Relaxed surfaces of CrFeP2O8 (C2/m)

Miller indices refer to the conventional cell with roughly a = 7.8 Å, b = 5.2 Å, c = 6.2 Å, beta = 90.2°. A slab's termination, or an adsorbate's site, needn't be the most stable one. Unless it was free, the lattice is the bulk crystal's, which may come from another functional.

A (11-2) slab with O2H added as an adsorbate (8 Cr, 8 Fe, 1 H, 66 O and 16 P atoms, net moment 3 μB), relaxed in r2SCAN+U with the first 24 atoms held:
99
Lattice="9.3794 0 0 -1.0109 10.7195 0 0 0 25.1483" pbc="T T F"
O 1.993 10.555 6.528
O 6.678 10.558 6.522
O 1.325 1.847 6.648
O 6.014 1.851 6.649
O 1.669 4.729 6.918
O 6.356 4.733 6.919
O 2.541 7.158 7.015
O 7.227 7.162 7.015
P 2.556 1.151 7.255
P 7.245 1.153 7.253
O 3.602 2.251 7.318
O 8.29 2.253 7.318
Cr 0.42 3.335 7.48
Cr 5.107 3.339 7.481
Fe 1.976 8.911 7.548
Fe 6.662 8.916 7.547
P 2.404 5.784 7.743
P 7.092 5.788 7.743
O 3.827 5.207 8.084
O 8.515 5.212 8.084
O 0.233 8.605 8.225
O 4.92 8.604 8.226
O 2.135 0.633 8.628
O 6.827 0.628 8.625
O 1.659 6.091 9.04
O 6.344 6.092 9.041
O 2.82 9.267 9.321
O 7.507 9.263 9.316
O 0.69 3.439 9.453
O 5.384 3.432 9.46
P -0.393 8.791 9.619
P 4.298 8.794 9.618
O 4.455 1.166 9.848
O 9.147 1.172 9.84
Fe 4.752 5.449 9.867
Fe 0.063 5.453 9.867
Cr 2.875 0.18 10.28
Cr 7.58 0.172 10.278
O -0.436 7.44 10.388
O 4.259 7.439 10.381
P 0.536 2.269 10.52
P 5.227 2.261 10.524
O 0.266 9.793 10.521
O 4.972 9.782 10.527
O 1.976 1.826 10.949
O 3.229 4.755 10.854
O 7.912 4.77 10.855
O 6.667 1.809 10.953
O 1.115 5.713 11.675
O 5.801 5.729 11.685
O -0.154 2.773 11.769
O 4.555 2.763 11.786
P 2.554 5.268 12.111
P 7.232 5.262 12.115
O 1.783 8.448 12.133
O 6.54 8.462 12.167
O 3.488 0.083 12.278
O 8.239 0.089 12.301
Cr 0.205 7.337 12.399
Cr 4.906 7.364 12.368
Fe 3.025 2.077 12.769
Fe 7.693 2.078 12.751
O 8.013 6.333 12.822
O 3.338 6.359 12.781
P 2.431 9.446 13.05
P 7.189 9.461 13.089
O 2.406 4.098 13.181
O 7.049 4.079 13.162
O 3.926 8.983 13.323
O -0.723 8.985 13.452
O 6.114 1.419 13.61
O 1.404 1.498 13.569
O 1.004 6.787 13.991
O 5.626 6.912 14.03
O 1.833 9.617 14.447
O 8.614 2.408 14.526
O 6.504 9.651 14.451
O 3.941 2.295 14.567
P 5.366 1.718 14.906
P 0.642 1.782 14.856
Cr 7.358 4.148 15.133
Fe 4.768 9.301 15.085
Cr 2.668 4.177 15.157
Fe 0.093 9.356 15.229
O 8.885 5.189 15.302
O 4.176 5.262 15.334
P 0.53 6.309 15.354
P 5.225 6.361 15.395
O 0.412 0.401 15.514
O 5.234 0.349 15.648
O 1.403 2.788 15.725
O 6.096 2.773 15.738
O 1.753 5.644 16.018
O 6.462 5.658 15.978
O 0.01 7.607 16.04
O 4.773 7.669 16.142
O 2.708 0.033 17.009
O 0.98 9.636 16.983
H 3.023 0.086 17.935

A (11-2) slab with O2H added as an adsorbate (8 Cr, 8 Fe, 1 H, 66 O and 16 P atoms, net moment 1 μB), relaxed in r2SCAN+U with the first 24 atoms held:
99
Lattice="9.3794 0 0 -1.0109 10.7195 0 0 0 25.1483" pbc="T T F"
O 1.993 10.555 6.528
O 6.678 10.558 6.522
O 1.325 1.847 6.648
O 6.014 1.851 6.649
O 1.669 4.729 6.918
O 6.356 4.733 6.919
O 2.541 7.158 7.015
O 7.227 7.162 7.015
P 2.556 1.151 7.255
P 7.245 1.153 7.253
O 3.602 2.251 7.318
O 8.29 2.253 7.318
Cr 0.42 3.335 7.48
Cr 5.107 3.339 7.481
Fe 1.976 8.911 7.548
Fe 6.662 8.916 7.547
P 2.404 5.784 7.743
P 7.092 5.788 7.743
O 3.827 5.207 8.084
O 8.515 5.212 8.084
O 0.233 8.605 8.225
O 4.92 8.604 8.226
O 2.135 0.633 8.628
O 6.827 0.628 8.625
O 1.659 6.089 9.042
O 6.345 6.092 9.041
O 2.819 9.265 9.32
O 7.509 9.263 9.317
O 0.693 3.437 9.457
O 5.383 3.435 9.459
P -0.391 8.791 9.619
P 4.298 8.793 9.619
O 4.455 1.17 9.841
O 9.147 1.172 9.841
Fe 4.753 5.45 9.869
Fe 0.065 5.452 9.87
Cr 2.88 0.18 10.276
Cr 7.578 0.173 10.276
O -0.431 7.439 10.387
O 4.259 7.438 10.383
P 0.537 2.267 10.524
P 5.226 2.263 10.522
O 0.271 9.792 10.521
O 4.967 9.787 10.524
O 3.228 4.76 10.858
O 7.918 4.763 10.854
O 1.977 1.82 10.955
O 6.666 1.813 10.951
O 1.113 5.711 11.695
O 5.803 5.715 11.686
O -0.147 2.767 11.779
O 4.549 2.761 11.783
P 2.553 5.264 12.118
P 7.239 5.258 12.115
O 1.803 8.451 12.132
O 6.519 8.459 12.152
O 3.515 0.086 12.268
O 8.227 0.086 12.279
Cr 0.203 7.349 12.395
Cr 4.907 7.352 12.372
Fe 3.02 2.078 12.77
Fe 7.693 2.067 12.75
O 3.334 6.349 12.801
O 8.015 6.337 12.813
P 2.47 9.449 13.032
P 7.188 9.452 13.063
O 2.405 4.086 13.183
O 7.066 4.075 13.165
O 3.952 8.979 13.325
O -0.726 8.984 13.399
O 1.407 1.443 13.591
O 6.111 1.425 13.603
O 0.973 6.883 14.03
O 5.644 6.902 14.024
O 1.858 9.641 14.426
O 6.528 9.658 14.439
O 8.617 2.345 14.54
O 3.941 2.303 14.561
P 5.365 1.719 14.903
P 0.66 1.781 14.872
Cr 7.36 4.145 15.137
Fe 4.795 9.31 15.101
Cr 2.699 4.18 15.157
O -0.468 5.158 15.245
Fe 0.185 9.283 15.243
O 4.204 5.262 15.344
P 0.524 6.301 15.371
P 5.252 6.364 15.397
O 5.223 0.347 15.629
O 0.517 0.431 15.656
O 1.414 2.807 15.716
O 6.097 2.773 15.732
O 1.768 5.638 15.992
O 6.494 5.663 15.973
O -0.001 7.555 16.124
O 4.808 7.673 16.139
H 1.296 0.566 17.023
O 1.115 9.675 17.173
O 1.935 0.14 17.697

A (11-2) slab with OH added as an adsorbate (8 Cr, 8 Fe, 1 H, 65 O and 16 P atoms, net moment 1 μB), relaxed in r2SCAN+U with the first 24 atoms held:
98
Lattice="9.3794 0 0 -1.0109 10.7195 0 0 0 25.1483" pbc="T T F"
O 1.993 10.555 6.528
O 6.678 10.558 6.522
O 1.325 1.847 6.648
O 6.014 1.851 6.649
O 1.669 4.729 6.918
O 6.356 4.733 6.919
O 2.541 7.158 7.015
O 7.227 7.162 7.015
P 2.556 1.151 7.255
P 7.245 1.153 7.253
O 3.602 2.251 7.318
O 8.29 2.253 7.318
Cr 0.42 3.335 7.48
Cr 5.107 3.339 7.481
Fe 1.976 8.911 7.548
Fe 6.662 8.916 7.547
P 2.404 5.784 7.743
P 7.092 5.788 7.743
O 3.827 5.207 8.084
O 8.515 5.212 8.084
O 0.233 8.605 8.225
O 4.92 8.604 8.226
O 2.135 0.633 8.628
O 6.827 0.628 8.625
O 1.639 6.096 9.028
O 6.355 6.097 9.045
O 2.821 9.268 9.323
O 7.513 9.255 9.324
O 0.691 3.432 9.467
O 5.405 3.431 9.451
P -0.384 8.785 9.627
P 4.3 8.798 9.62
O 9.155 1.164 9.841
Fe 4.755 5.447 9.848
O 4.459 1.178 9.86
Fe 0.054 5.451 9.873
Cr 2.881 0.184 10.285
Cr 7.583 0.171 10.267
O -0.429 7.439 10.412
O 4.257 7.444 10.384
P 0.551 2.253 10.526
P 5.24 2.271 10.527
O 0.285 9.784 10.524
O 4.973 9.79 10.524
O 3.209 4.777 10.739
O 7.893 4.749 10.878
O 1.976 1.803 10.977
O 6.684 1.812 10.951
O 1.073 5.692 11.662
O 5.769 5.701 11.695
O -0.149 2.747 11.783
O 4.597 2.785 11.795
P 2.524 5.184 12.036
P 7.201 5.247 12.125
O 1.759 8.409 12.205
O 6.449 8.402 12.17
O 8.209 0.047 12.255
O 3.481 0.057 12.27
Cr 0.203 7.284 12.439
Cr 4.826 7.305 12.369
Fe 7.702 2.098 12.728
O 3.266 6.307 12.718
Fe 3.042 2.183 12.826
O 7.969 6.323 12.842
O 2.362 3.993 12.983
P 7.149 9.417 13.018
P 2.419 9.452 13.062
O 7.021 4.06 13.185
O -0.735 8.979 13.3
O 3.89 8.949 13.382
O 6.262 1.291 13.641
O 1.407 1.55 13.697
O 5.481 6.795 14.074
O 0.88 6.743 14.163
O 6.583 9.577 14.445
O 1.765 9.665 14.446
O 4.013 1.998 14.513
O 8.646 2.56 14.608
P 5.427 1.561 14.892
P 0.658 1.94 14.947
Fe 4.827 9.217 15.102
Fe -0.019 9.593 15.052
Cr 7.238 4.12 15.166
O 3.637 5.452 15.223
P 4.939 6.298 15.405
O 8.523 5.488 15.539
P 0.22 6.556 15.517
O 5.359 0.217 15.689
O 0.494 0.611 15.741
O 6.101 2.664 15.729
O 1.415 3.025 15.791
O 5.969 5.355 16.026
O -0.224 7.951 16.032
Cr 2.354 4.563 16.122
O 4.642 7.611 16.184
O 1.31 5.982 16.515
H 4.156 4.145 17.453
O 3.205 4.292 17.61

A (11-2) slab (8 Cr, 8 Fe, 64 O and 16 P atoms), relaxed in r2SCAN+U with the first 24 atoms held:
96
Lattice="9.3794 0 0 -1.0109 10.7195 0 0 0 25.1483" pbc="T T F"
O 1.993 10.555 6.528
O 6.678 10.558 6.522
O 1.325 1.847 6.648
O 6.014 1.851 6.649
O 1.669 4.729 6.918
O 6.356 4.733 6.919
O 2.541 7.158 7.015
O 7.227 7.162 7.015
P 2.556 1.151 7.255
P 7.245 1.153 7.253
O 3.602 2.251 7.318
O 8.29 2.253 7.318
Cr 0.42 3.335 7.48
Cr 5.107 3.339 7.481
Fe 1.976 8.911 7.548
Fe 6.662 8.916 7.547
P 2.404 5.784 7.743
P 7.092 5.788 7.743
O 3.827 5.207 8.084
O 8.515 5.212 8.084
O 0.233 8.605 8.225
O 4.92 8.604 8.226
O 2.135 0.633 8.628
O 6.827 0.628 8.625
O 1.649 6.09 9.037
O 6.354 6.097 9.046
O 7.517 9.247 9.328
O 2.82 9.265 9.322
O 0.692 3.44 9.454
O 5.386 3.44 9.462
P -0.378 8.784 9.632
P 4.299 8.797 9.619
O 9.155 1.172 9.832
O 4.458 1.177 9.853
Fe 0.05 5.446 9.863
Fe 4.763 5.451 9.854
Cr 2.879 0.189 10.281
Cr 7.585 0.178 10.267
O -0.406 7.439 10.425
O 4.259 7.439 10.38
P 0.548 2.263 10.521
P 5.23 2.269 10.535
O 0.291 9.786 10.525
O 4.972 9.788 10.523
O 3.22 4.726 10.776
O 6.679 1.822 10.941
O 7.89 4.778 10.869
O 1.977 1.82 10.966
O 1.094 5.672 11.67
O 5.771 5.73 11.717
O -0.152 2.776 11.764
O 4.57 2.762 11.804
P 2.552 5.21 12.037
P 7.203 5.257 12.129
O 8.25 0.057 12.221
O 1.779 8.385 12.216
O 6.479 8.422 12.151
O 3.458 0.047 12.254
Cr 4.851 7.359 12.378
Cr 0.231 7.26 12.456
Fe 7.706 2.087 12.74
O 3.29 6.331 12.715
Fe 3.042 2.088 12.845
O 7.985 6.327 12.846
P 7.203 9.429 12.99
O 2.398 4.078 13.115
P 2.43 9.445 13.065
O 7.012 4.069 13.167
O -0.682 8.971 13.246
O 3.908 8.983 13.36
O 6.237 1.261 13.581
O 1.363 1.521 13.626
O 5.465 7.016 14.131
O 0.94 6.543 14.205
O 6.682 9.622 14.426
O 1.766 9.653 14.438
O 3.994 1.89 14.489
O 8.587 2.501 14.541
P 5.432 1.508 14.862
P 0.645 1.97 14.897
Cr 1.982 4.881 14.978
Fe -0.032 9.655 15.021
Fe 4.928 9.165 15.093
Cr 7.187 4.122 15.16
O 3.679 5.551 15.293
P 4.943 6.37 15.444
O 8.446 5.519 15.513
O 1.34 3.137 15.603
P 0.175 6.545 15.605
O 5.415 0.169 15.656
O 0.527 0.652 15.726
O 6.078 2.641 15.668
O -0.258 7.981 15.93
O 5.999 5.4 15.959
O 4.735 7.667 16.287
O 1.279 5.944 16.477

A (11-2) slab with O added as an adsorbate (8 Cr, 8 Fe, 65 O and 16 P atoms, net moment 2 μB), relaxed in r2SCAN+U with the first 24 atoms held:
97
Lattice="9.3794 0 0 -1.0109 10.7195 0 0 0 25.1483" pbc="T T F"
O 1.993 10.555 6.528
O 6.678 10.558 6.522
O 1.325 1.847 6.648
O 6.014 1.851 6.649
O 1.669 4.729 6.918
O 6.356 4.733 6.919
O 2.541 7.158 7.015
O 7.227 7.162 7.015
P 2.556 1.151 7.255
P 7.245 1.153 7.253
O 3.602 2.251 7.318
O 8.29 2.253 7.318
Cr 0.42 3.335 7.48
Cr 5.107 3.339 7.481
Fe 1.976 8.911 7.548
Fe 6.662 8.916 7.547
P 2.404 5.784 7.743
P 7.092 5.788 7.743
O 3.827 5.207 8.084
O 8.515 5.212 8.084
O 0.233 8.605 8.225
O 4.92 8.604 8.226
O 2.135 0.633 8.628
O 6.827 0.628 8.625
O 1.638 6.097 9.027
O 6.356 6.098 9.045
O 2.822 9.269 9.322
O 7.513 9.256 9.324
O 5.406 3.431 9.449
O 0.69 3.431 9.468
P -0.384 8.785 9.626
P 4.3 8.798 9.621
O 9.155 1.163 9.842
Fe 4.756 5.45 9.849
O 4.459 1.179 9.861
Fe 0.053 5.451 9.873
Cr 2.881 0.183 10.285
Cr 7.583 0.17 10.268
O -0.433 7.439 10.41
O 4.256 7.445 10.387
P 0.551 2.252 10.527
P 5.241 2.273 10.525
O 0.285 9.784 10.524
O 4.973 9.789 10.525
O 3.209 4.786 10.737
O 6.686 1.813 10.949
O 7.892 4.75 10.881
O 1.976 1.801 10.978
O 1.071 5.693 11.66
O 5.768 5.7 11.698
O -0.149 2.744 11.785
O 4.602 2.789 11.794
P 2.52 5.18 12.036
P 7.201 5.249 12.128
O 1.761 8.411 12.203
O 6.441 8.397 12.183
O 8.205 0.042 12.257
O 3.483 0.058 12.27
Cr 0.201 7.288 12.435
Cr 4.816 7.299 12.378
Fe 7.697 2.103 12.725
O 3.261 6.295 12.735
Fe 3.049 2.184 12.824
O 7.967 6.327 12.845
O 2.358 3.983 12.969
P 7.146 9.415 13.023
P 2.418 9.453 13.062
O 7.025 4.061 13.188
O -0.737 8.98 13.305
O 3.888 8.949 13.387
O 6.266 1.286 13.637
O 1.413 1.551 13.702
O 0.884 6.755 14.147
O 5.446 6.771 14.083
O 1.764 9.669 14.445
O 4.017 1.992 14.509
O 6.582 9.574 14.453
O 8.653 2.562 14.621
P 5.433 1.565 14.891
P 0.661 1.944 14.946
Fe 4.824 9.224 15.108
Fe -0.016 9.589 15.06
Cr 7.238 4.131 15.173
O 3.642 5.423 15.313
P 4.946 6.299 15.438
O 8.551 5.475 15.532
P 0.241 6.547 15.504
O 5.365 0.223 15.692
O 6.111 2.669 15.717
O 0.519 0.626 15.759
O 1.441 3.066 15.753
O 6.008 5.385 16.034
O -0.206 7.941 16.03
O 4.645 7.62 16.199
Cr 2.396 4.528 16.256
O 1.344 5.987 16.484
O 3.022 4.312 17.639

A (11-2) slab with O added as an adsorbate (8 Cr, 8 Fe, 65 O and 16 P atoms, net moment 2 μB), relaxed in r2SCAN+U with the first 24 atoms held:
97
Lattice="9.3794 0 0 -1.0109 10.7195 0 0 0 25.1483" pbc="T T F"
O 1.993 10.555 6.528
O 6.678 10.558 6.522
O 1.325 1.847 6.648
O 6.014 1.851 6.649
O 1.669 4.729 6.918
O 6.356 4.733 6.919
O 2.541 7.158 7.015
O 7.227 7.162 7.015
P 2.556 1.151 7.255
P 7.245 1.153 7.253
O 3.602 2.251 7.318
O 8.29 2.253 7.318
Cr 0.42 3.335 7.48
Cr 5.107 3.339 7.481
Fe 1.976 8.911 7.548
Fe 6.662 8.916 7.547
P 2.404 5.784 7.743
P 7.092 5.788 7.743
O 3.827 5.207 8.084
O 8.515 5.212 8.084
O 0.233 8.605 8.225
O 4.92 8.604 8.226
O 2.135 0.633 8.628
O 6.827 0.628 8.625
O 1.637 6.097 9.027
O 6.356 6.098 9.045
O 2.822 9.269 9.323
O 7.513 9.255 9.324
O 5.408 3.431 9.449
O 0.69 3.431 9.469
P -0.384 8.785 9.626
P 4.301 8.798 9.62
O 9.155 1.163 9.842
Fe 4.756 5.451 9.848
O 4.459 1.179 9.861
Fe 0.052 5.451 9.873
Cr 2.882 0.183 10.285
Cr 7.584 0.17 10.267
O -0.432 7.439 10.411
O 4.257 7.445 10.386
P 0.551 2.252 10.528
P 5.242 2.273 10.524
O 0.285 9.783 10.524
O 4.974 9.79 10.525
O 3.209 4.785 10.734
O 6.686 1.813 10.949
O 7.89 4.748 10.881
O 1.975 1.8 10.978
O 1.069 5.693 11.658
O 5.766 5.701 11.7
O -0.15 2.743 11.786
O 4.602 2.789 11.793
P 2.519 5.18 12.032
P 7.2 5.249 12.127
O 1.76 8.41 12.202
O 6.439 8.398 12.184
O 8.207 0.043 12.257
O 3.483 0.057 12.267
Cr 0.202 7.287 12.435
Cr 4.815 7.3 12.376
Fe 7.696 2.103 12.725
O 3.258 6.297 12.729
Fe 3.05 2.184 12.823
O 7.965 6.329 12.841
O 2.355 3.981 12.962
P 7.146 9.416 13.023
P 2.418 9.453 13.06
O 7.023 4.063 13.189
O -0.736 8.981 13.303
O 3.887 8.948 13.385
O 6.269 1.282 13.636
O 1.415 1.557 13.707
O 5.436 6.78 14.088
O 0.883 6.749 14.154
O 1.763 9.67 14.443
O 4.019 1.986 14.506
O 6.585 9.575 14.454
O 8.655 2.571 14.623
P 5.432 1.555 14.889
P 0.661 1.948 14.949
Fe 4.827 9.21 15.107
Fe -0.016 9.599 15.055
Cr 7.22 4.128 15.175
O 3.607 5.435 15.285
P 4.918 6.292 15.432
O 8.501 5.515 15.522
P 0.218 6.556 15.501
O 5.364 0.211 15.687
O 6.113 2.656 15.718
O 0.515 0.63 15.76
O 1.432 3.07 15.768
O 5.965 5.36 16.029
O -0.201 7.955 16.032
O 4.631 7.611 16.204
Cr 2.38 4.538 16.26
O 1.288 5.946 16.5
O 3.101 4.304 17.596

A (11-2) slab with O2H added as an adsorbate (8 Cr, 8 Fe, 1 H, 66 O and 16 P atoms, net moment 1 μB), relaxed in r2SCAN+U with the first 24 atoms held:
99
Lattice="9.3794 0 0 -1.0109 10.7195 0 0 0 25.1483" pbc="T T F"
O 1.993 10.555 6.528
O 6.678 10.558 6.522
O 1.325 1.847 6.648
O 6.014 1.851 6.649
O 1.669 4.729 6.918
O 6.356 4.733 6.919
O 2.541 7.158 7.015
O 7.227 7.162 7.015
P 2.556 1.151 7.255
P 7.245 1.153 7.253
O 3.602 2.251 7.318
O 8.29 2.253 7.318
Cr 0.42 3.335 7.48
Cr 5.107 3.339 7.481
Fe 1.976 8.911 7.548
Fe 6.662 8.916 7.547
P 2.404 5.784 7.743
P 7.092 5.788 7.743
O 3.827 5.207 8.084
O 8.515 5.212 8.084
O 0.233 8.605 8.225
O 4.92 8.604 8.226
O 2.135 0.633 8.628
O 6.827 0.628 8.625
O 1.66 6.087 9.043
O 6.343 6.087 9.042
O 2.816 9.264 9.32
O 7.51 9.258 9.318
O 0.69 3.438 9.459
O 5.383 3.433 9.463
P -0.389 8.789 9.621
P 4.296 8.794 9.617
O 4.455 1.171 9.846
O 9.148 1.173 9.842
Fe 0.068 5.444 9.871
Fe 4.745 5.44 9.87
Cr 2.878 0.185 10.281
Cr 7.577 0.175 10.272
O -0.422 7.435 10.39
O 4.261 7.437 10.376
P 0.538 2.267 10.527
P 5.227 2.262 10.529
O 0.271 9.792 10.521
O 4.963 9.79 10.52
O 3.23 4.741 10.864
O 7.914 4.755 10.858
O 1.978 1.827 10.959
O 6.668 1.811 10.956
O 1.112 5.683 11.696
O 5.801 5.705 11.699
O -0.147 2.763 11.785
O 4.556 2.758 11.794
P 2.559 5.242 12.133
P 7.238 5.251 12.118
O 1.791 8.451 12.14
O 6.513 8.456 12.11
O 3.505 0.091 12.27
O 8.225 0.085 12.265
Cr 0.219 7.313 12.389
Cr 4.905 7.352 12.354
Fe 3.008 2.128 12.789
Fe 7.701 2.069 12.762
O 8.017 6.33 12.815
O 3.322 6.376 12.754
P 7.172 9.447 13.025
P 2.463 9.456 13.028
O 2.42 4.093 13.215
O 7.074 4.072 13.181
O -0.734 8.964 13.337
O 3.948 8.988 13.315
O 1.42 1.436 13.601
O 6.115 1.421 13.612
O 0.97 6.825 14.038
O 5.677 6.974 14.022
O 1.851 9.631 14.43
O 6.54 9.644 14.414
O 3.948 2.29 14.588
O 8.62 2.316 14.555
P 0.663 1.733 14.891
P 5.373 1.709 14.913
O 4.092 5.359 15.078
Fe 0.107 9.325 15.098
Fe 4.8 9.299 15.077
Cr 7.361 4.153 15.15
P 5.189 6.371 15.339
Cr 2.728 4.129 15.367
O 8.835 5.276 15.385
P 0.542 6.343 15.421
O 5.248 0.334 15.641
O 0.526 0.356 15.618
O 1.375 2.781 15.737
O 6.108 2.767 15.746
O 6.356 5.595 15.974
O 1.744 5.642 16.079
O 0.108 7.681 16.123
O 4.75 7.659 16.123
O 3.424 3.686 17.025
O 3.951 4.704 17.73
H 4.525 4.233 18.362

A (11-2) slab with O2H added as an adsorbate (8 Cr, 8 Fe, 1 H, 66 O and 16 P atoms, net moment 1 μB), relaxed in r2SCAN+U with the first 24 atoms held:
99
Lattice="9.3794 0 0 -1.0109 10.7195 0 0 0 25.1483" pbc="T T F"
O 1.993 10.555 6.528
O 6.678 10.558 6.522
O 1.325 1.847 6.648
O 6.014 1.851 6.649
O 1.669 4.729 6.918
O 6.356 4.733 6.919
O 2.541 7.158 7.015
O 7.227 7.162 7.015
P 2.556 1.151 7.255
P 7.245 1.153 7.253
O 3.602 2.251 7.318
O 8.29 2.253 7.318
Cr 0.42 3.335 7.48
Cr 5.107 3.339 7.481
Fe 1.976 8.911 7.548
Fe 6.662 8.916 7.547
P 2.404 5.784 7.743
P 7.092 5.788 7.743
O 3.827 5.207 8.084
O 8.515 5.212 8.084
O 0.233 8.605 8.225
O 4.92 8.604 8.226
O 2.135 0.633 8.628
O 6.827 0.628 8.625
O 1.641 6.095 9.03
O 6.354 6.097 9.045
O 2.822 9.268 9.322
O 7.514 9.254 9.325
O 0.693 3.432 9.466
O 5.402 3.433 9.452
P -0.383 8.786 9.626
P 4.3 8.798 9.62
O 9.156 1.165 9.839
O 4.46 1.179 9.86
Fe 0.057 5.448 9.874
Fe 4.754 5.45 9.851
Cr 2.882 0.184 10.286
Cr 7.583 0.173 10.265
O -0.426 7.438 10.411
O 4.255 7.444 10.386
P 0.553 2.253 10.526
P 5.24 2.273 10.527
O 0.286 9.784 10.524
O 4.973 9.791 10.523
O 3.212 4.779 10.752
O 6.686 1.817 10.947
O 7.893 4.754 10.877
O 1.978 1.803 10.977
O 1.075 5.689 11.669
O 5.769 5.704 11.703
O -0.146 2.748 11.782
O 4.599 2.785 11.797
P 2.525 5.179 12.049
P 7.204 5.252 12.126
O 8.209 0.047 12.243
O 1.772 8.409 12.196
O 6.442 8.401 12.169
O 3.483 0.058 12.27
Cr 0.209 7.29 12.428
Cr 4.818 7.305 12.378
Fe 7.701 2.103 12.725
O 3.265 6.297 12.742
Fe 3.049 2.178 12.833
O 7.973 6.33 12.839
O 2.361 3.988 12.996
P 7.152 9.418 13.004
P 2.421 9.453 13.062
O 7.028 4.063 13.183
O -0.729 8.983 13.272
O 3.89 8.952 13.389
O 6.269 1.28 13.631
O 1.413 1.54 13.703
O 5.461 6.818 14.091
O 0.887 6.776 14.163
O 6.606 9.582 14.439
O 1.754 9.663 14.44
O 4.022 1.98 14.51
O 8.657 2.563 14.605
P 5.438 1.552 14.887
P 0.663 1.939 14.949
Fe -0.036 9.608 15.027
Fe 4.852 9.208 15.101
Cr 7.242 4.114 15.165
O 3.65 5.474 15.318
P 4.966 6.308 15.438
O 8.541 5.482 15.504
P 0.193 6.586 15.498
O 5.376 0.207 15.686
O 6.119 2.653 15.714
O 0.492 0.613 15.751
O 1.427 3 15.819
O 6.019 5.37 16.011
O -0.28 7.971 16.005
Cr 2.291 4.615 16.129
O 4.691 7.625 16.221
O 1.273 6.031 16.526
O 3.146 4.217 17.619
H 1.998 2.836 18.173
O 2.077 3.769 18.44

A (11-2) slab with O2H added as an adsorbate (8 Cr, 8 Fe, 1 H, 66 O and 16 P atoms, net moment 1 μB), relaxed in r2SCAN+U with the first 24 atoms held:
99
Lattice="9.3794 0 0 -1.0109 10.7195 0 0 0 25.1483" pbc="T T F"
O 1.993 10.555 6.528
O 6.678 10.558 6.522
O 1.325 1.847 6.648
O 6.014 1.851 6.649
O 1.669 4.729 6.918
O 6.356 4.733 6.919
O 2.541 7.158 7.015
O 7.227 7.162 7.015
P 2.556 1.151 7.255
P 7.245 1.153 7.253
O 3.602 2.251 7.318
O 8.29 2.253 7.318
Cr 0.42 3.335 7.48
Cr 5.107 3.339 7.481
Fe 1.976 8.911 7.548
Fe 6.662 8.916 7.547
P 2.404 5.784 7.743
P 7.092 5.788 7.743
O 3.827 5.207 8.084
O 8.515 5.212 8.084
O 0.233 8.605 8.225
O 4.92 8.604 8.226
O 2.135 0.633 8.628
O 6.827 0.628 8.625
O 1.659 6.088 9.042
O 6.347 6.09 9.043
O 2.817 9.264 9.32
O 7.51 9.259 9.319
O 0.69 3.437 9.461
O 5.386 3.434 9.461
P -0.389 8.79 9.621
P 4.297 8.794 9.617
O 4.455 1.173 9.844
O 9.147 1.174 9.841
Fe 0.069 5.444 9.871
Fe 4.752 5.444 9.869
Cr 2.881 0.184 10.278
Cr 7.576 0.178 10.273
O -0.421 7.437 10.391
O 4.261 7.438 10.377
P 0.535 2.266 10.528
P 5.229 2.263 10.527
O 0.272 9.793 10.521
O 4.961 9.792 10.52
O 3.235 4.752 10.852
O 7.919 4.76 10.864
O 1.976 1.823 10.958
O 6.668 1.814 10.956
O 1.118 5.689 11.694
O 5.806 5.709 11.703
O -0.145 2.762 11.787
O 4.553 2.762 11.788
P 2.564 5.242 12.124
P 7.243 5.256 12.124
O 1.799 8.45 12.139
O 6.511 8.461 12.11
O 3.508 0.091 12.271
O 8.224 0.09 12.265
Cr 0.223 7.319 12.386
Cr 4.904 7.354 12.358
Fe 3.006 2.116 12.774
Fe 7.702 2.073 12.773
O 8.022 6.338 12.819
O 3.33 6.362 12.77
P 2.466 9.457 13.031
P 7.17 9.451 13.025
O 2.424 4.077 13.184
O 7.086 4.081 13.189
O -0.734 8.967 13.334
O 3.948 8.99 13.322
O 1.43 1.43 13.612
O 6.099 1.444 13.605
O 0.977 6.836 14.041
O 5.672 6.987 14.022
O 1.846 9.632 14.429
O 6.542 9.653 14.413
O 3.943 2.327 14.6
O 8.626 2.307 14.558
P 0.668 1.726 14.902
P 5.372 1.73 14.917
O 4.153 5.334 15.15
Fe 0.102 9.331 15.097
Fe 4.805 9.309 15.088
Cr 7.365 4.168 15.164
Cr 2.765 4.071 15.277
O 8.875 5.257 15.387
P 0.536 6.361 15.417
P 5.219 6.382 15.352
O 0.521 0.347 15.622
O 5.239 0.35 15.629
O 6.118 2.782 15.74
O 1.385 2.765 15.752
O 6.425 5.652 15.968
O 1.767 5.675 16.071
O 0.095 7.684 16.127
O 4.762 7.67 16.129
O 3.332 3.845 17.221
H 2.262 5.33 17.438
O 2.84 4.729 18.057
